Relaxed structures: Fm-3m Pd(111) on P4/mmm TiAl(101)

4 cells of Pd(111) on 2 of TiAl(101), with [1-10] along [010]; the film is strained by +3.4% and +1.8% in the plane and −2.3% along its normal. The learned potential PET-MAD placed the film on the substrate, for up to three pairs of terminations. DFT then relaxed up to 6 Å on each side of the interface, with the rest of the substrate held and the rest of the film rigid, and the same atoms of each slab alone.

The strained slab of Fm-3m Pd(111) alone (Pd24), relaxed in r2SCAN+rVV10:
24
Lattice="-5.6124 0 0 -2.8062 -4.9365 0 0 0 24" pbc="T T F"
Pd -5.617 -3.299 6.553
Pd -2.813 -3.295 6.553
Pd -4.218 -0.824 6.553
Pd -1.411 -0.825 6.554
Pd -5.621 -4.923 8.75
Pd -2.816 -4.922 8.748
Pd -4.219 -2.455 8.748
Pd -1.413 -2.455 8.747
Pd -7.025 -4.082 10.913
Pd -4.219 -4.083 10.913
Pd -5.624 -1.615 10.912
Pd -2.817 -1.615 10.913
Pd -5.622 -3.244 13.083
Pd -2.815 -3.244 13.083
Pd -4.218 -0.776 13.083
Pd -1.412 -0.776 13.083
Pd -5.621 -4.883 15.251
Pd -2.815 -4.883 15.251
Pd -4.218 -2.415 15.251
Pd -1.412 -2.415 15.251
Pd -7.023 -4.051 17.447
Pd -4.216 -4.051 17.447
Pd -5.62 -1.583 17.447
Pd -2.813 -1.583 17.447
